Relaxed structures: F-43m AlSb(110) on Fm-3m MgS(100)

3 cells of AlSb(110) on 6 of MgS(100), with [1-1-2] along [011]; the film is strained by +2.9% and −3.0% in the plane and +0.4% along its normal. The learned potential PET-MAD placed the film on the substrate, for up to three pairs of terminations. DFT then relaxed up to 6 Å on each side of the interface, with the rest of the substrate held and the rest of the film rigid, and the same atoms of each slab alone.

The interface (33 Al, 42 Mg, 42 S and 33 Sb atoms), relaxed in r2SCAN+rVV10:
150
Lattice="7.3259 0 0 0 10.9889 0 0 0 56" pbc="T T F"
S 1.83 1.828 7.562
S 5.493 1.828 7.562
S 1.83 5.491 7.562
S 5.493 5.491 7.562
S 1.83 9.153 7.562
S 5.493 9.153 7.562
Mg 3.66 -0.001 7.746
Mg 7.323 -0.001 7.746
Mg 3.66 3.662 7.746
Mg 7.323 3.662 7.746
Mg 3.66 7.325 7.746
Mg 7.323 7.325 7.746
Mg 1.831 1.831 10.173
Mg 5.494 1.831 10.173
Mg 1.831 5.494 10.173
Mg 5.494 5.494 10.173
Mg 1.831 9.156 10.173
Mg 5.494 9.156 10.173
S -0.001 3.66 10.253
S 3.662 3.66 10.253
S -0.001 7.323 10.253
S 3.662 7.323 10.253
S -0.001 10.986 10.253
S 3.662 10.986 10.253
Mg 0 0 12.817
Mg 3.663 0 12.817
S 1.831 1.831 12.817
S 5.494 1.831 12.817
Mg 0 3.663 12.817
Mg 3.663 3.663 12.817
S 1.831 5.494 12.817
S 5.494 5.494 12.817
Mg 0 7.326 12.817
Mg 3.663 7.326 12.817
S 1.831 9.157 12.817
S 5.494 9.157 12.817
S 0 0 15.407
S 3.663 0 15.407
Mg 1.831 1.831 15.407
Mg 5.494 1.831 15.407
S 0 3.663 15.407
S 3.663 3.663 15.407
Mg 1.831 5.494 15.407
Mg 5.494 5.494 15.407
S 0 7.326 15.407
S 3.663 7.326 15.407
Mg 1.831 9.157 15.407
Mg 5.494 9.157 15.407
Mg 0 0 17.997
Mg 3.663 0 17.997
S 1.831 1.831 17.997
S 5.494 1.831 17.997
Mg 0 3.663 17.997
Mg 3.663 3.663 17.997
S 1.831 5.494 17.997
S 5.494 5.494 17.997
Mg 0 7.326 17.997
Mg 3.663 7.326 17.997
S 1.831 9.157 17.997
S 5.494 9.157 17.997
S 0.004 0.008 20.536
Mg 5.511 5.507 20.474
S 3.657 0 20.571
Mg 5.486 1.827 20.602
S 3.691 3.699 20.586
S 7.288 3.688 20.638
Mg 1.815 5.479 20.638
S 3.693 7.29 20.641
S 7.306 7.298 20.608
Mg 1.844 9.165 20.622
Mg 1.829 1.829 20.661
Mg 5.487 9.161 20.66
Mg 7.294 0.021 23.033
S 5.459 1.868 23.121
Mg 3.603 3.619 23.092
S 1.826 5.417 23.158
Mg 0.045 7.37 23.18
Mg 3.582 7.385 23.238
S 1.812 9.194 23.158
S 5.541 9.18 23.211
Mg 3.704 10.966 23.207
S 1.834 1.793 23.257
Mg 0.031 3.57 23.325
S 5.45 5.731 23.895
Al 6.185 5.95 26.207
Sb 1.338 7.097 26.202
Sb 3.728 10.768 26.236
Sb 6.387 3.301 26.289
Al 4.039 2.301 26.913
Al 1.479 9.611 26.941
Sb 4.886 7.061 28.346
Al 2.366 6.226 28.487
Al 4.828 9.758 28.453
Al 0.008 2.507 28.607
Sb 2.452 3.523 28.6
Sb 7.249 10.815 28.646
Al 6.034 6.187 30.644
Al 3.657 2.464 30.749
Sb 6.105 3.479 30.744
Sb 1.205 7.096 30.718
Sb 3.67 10.734 30.68
Al 1.196 9.786 30.758
Al 7.291 2.482 32.9
Sb 2.432 3.44 32.9
Al 2.407 6.145 32.9
Sb 4.873 7.103 32.9
Al 4.849 9.808 32.9
Sb 7.316 10.766 32.9
Al 3.628 2.482 35.087
Sb 6.095 3.44 35.087
Al 6.07 6.145 35.087
Sb 1.211 7.103 35.087
Al 1.186 9.808 35.087
Sb 3.653 10.766 35.087
Al 7.291 2.482 37.274
Sb 2.432 3.44 37.274
Al 2.407 6.145 37.274
Sb 4.873 7.103 37.274
Al 4.849 9.808 37.274
Sb 7.316 10.766 37.274
Al 3.628 2.482 39.462
Sb 6.095 3.44 39.462
Al 6.07 6.145 39.462
Sb 1.211 7.103 39.462
Al 1.186 9.808 39.462
Sb 3.653 10.766 39.462
Al 7.291 2.482 41.649
Sb 2.432 3.44 41.649
Al 2.407 6.145 41.649
Sb 4.873 7.103 41.649
Al 4.849 9.808 41.649
Sb 7.316 10.766 41.649
Al 3.636 2.465 43.814
Al 6.078 6.128 43.814
Al 1.194 9.791 43.814
Sb 6.112 3.421 43.855
Sb 1.228 7.084 43.855
Sb 3.67 10.747 43.855
Sb 2.414 3.445 45.981
Sb 4.856 7.108 45.981
Sb 7.298 10.771 45.981
Al 7.263 2.49 46.112
Al 2.379 6.153 46.112
Al 4.821 9.816 46.112
Al 4.035 2.215 47.655
Al 6.477 5.878 47.655
Al 1.593 9.541 47.655
Sb 6.276 3.347 48.45
Sb 1.392 7.01 48.45
Sb 3.834 10.673 48.45

The strained slab of F-43m AlSb(110) alone (33 Al and 33 Sb atoms), relaxed in r2SCAN+rVV10:
66
Lattice="7.3259 0 0 0 10.9889 0 0 0 35.84" pbc="T T F"
Sb 6.281 3.353 6.745
Sb 1.398 7.017 6.746
Sb 3.839 10.68 6.746
Al 4.039 2.224 7.538
Al 6.482 5.886 7.538
Al 1.598 9.549 7.538
Al 7.268 2.5 9.083
Al 2.385 6.162 9.084
Al 4.826 9.825 9.084
Sb 2.418 3.454 9.214
Sb 4.862 7.117 9.213
Sb 7.303 10.781 9.213
Sb 6.117 3.431 11.341
Sb 1.233 7.096 11.341
Sb 3.675 10.758 11.34
Al 3.642 2.475 11.382
Al 6.085 6.137 11.381
Al 1.201 9.8 11.38
Al 7.296 2.49 13.545
Sb 2.437 3.449 13.544
Al 2.412 6.154 13.545
Sb 4.879 7.112 13.544
Al 4.854 9.816 13.545
Sb 7.321 10.774 13.544
Al 3.633 2.49 15.732
Sb 6.1 3.449 15.732
Al 6.075 6.154 15.732
Sb 1.216 7.112 15.732
Al 1.191 9.816 15.732
Sb 3.658 10.774 15.732
Al 7.296 2.49 17.919
Sb 2.437 3.449 17.919
Al 2.412 6.154 17.919
Sb 4.879 7.112 17.919
Al 4.854 9.816 17.919
Sb 7.321 10.774 17.919
Al 3.633 2.49 20.107
Sb 6.1 3.449 20.106
Al 6.075 6.154 20.107
Sb 1.216 7.112 20.106
Al 1.191 9.816 20.107
Sb 3.658 10.774 20.106
Al 7.296 2.49 22.294
Sb 2.437 3.449 22.294
Al 2.412 6.154 22.294
Sb 4.879 7.112 22.294
Al 4.854 9.816 22.294
Sb 7.321 10.774 22.294
Al 3.641 2.474 24.459
Sb 6.117 3.43 24.5
Al 6.083 6.136 24.459
Sb 1.233 7.093 24.5
Al 1.2 9.799 24.459
Sb 3.675 10.755 24.5
Sb 2.419 3.453 26.626
Sb 4.861 7.116 26.626
Sb 7.303 10.779 26.626
Al 7.269 2.498 26.757
Al 2.385 6.161 26.757
Al 4.827 9.824 26.757
Al 4.04 2.224 28.3
Al 6.482 5.887 28.3
Al 1.598 9.55 28.3
Sb 6.282 3.356 29.095
Sb 1.398 7.019 29.095
Sb 3.84 10.682 29.095
